Relaxed surfaces of IrTe2 (P-3m1)

Miller indices refer to the conventional cell with roughly a = 4.0 Å, c = 5.5 Å. A slab's termination, or an adsorbate's site, needn't be the most stable one. Unless it was free, the lattice is the bulk crystal's, which may come from another functional.

A (0001) slab with O added as an adsorbate (Ir6OTe12), relaxed in RPBE with the first 9 atoms held:
19
Lattice="0 6.8626 0 -5.9432 3.4313 0 0 0 22.4978" pbc="T T F"
Te -1.981 1.144 5.737
Te -3.962 4.575 5.737
Te 0 4.575 5.737
Ir 0 0 7.159
Ir -1.981 3.431 7.159
Ir -3.962 6.863 7.159
Te -3.962 2.288 8.553
Te 0 2.288 8.553
Te -1.981 5.719 8.553
Te -5.938 8.211 11.387
Te -1.887 1.351 11.683
Te -4.044 4.784 11.687
Ir -1.927 3.698 12.963
Ir -4.003 7.133 12.962
Ir -5.938 10.229 12.989
Te -3.845 2.489 14.409
Te -2.088 5.919 14.406
Te -5.935 6.524 14.654
O -5.939 4.59 14.754

A (0001) slab with O added as an adsorbate (Ir6OTe12), relaxed in RPBE with the first 9 atoms held:
19
Lattice="0 6.8626 0 -5.9432 3.4313 0 0 0 22.4978" pbc="T T F"
Te -1.981 1.144 5.737
Te -3.962 4.575 5.737
Te 0 4.575 5.737
Ir 0 0 7.159
Ir -1.981 3.431 7.159
Ir -3.962 6.863 7.159
Te -3.962 2.288 8.553
Te 0 2.288 8.553
Te -1.981 5.719 8.553
Te -1.969 1.151 11.53
Te -3.974 4.582 11.53
Te 0 4.561 11.53
Ir -2.024 3.456 12.956
Ir 0 6.813 12.956
Ir -3.919 6.887 12.956
Te 0 2.288 14.229
Te -3.962 2.288 14.403
Te -1.981 5.719 14.403
O 0 2.288 16.073
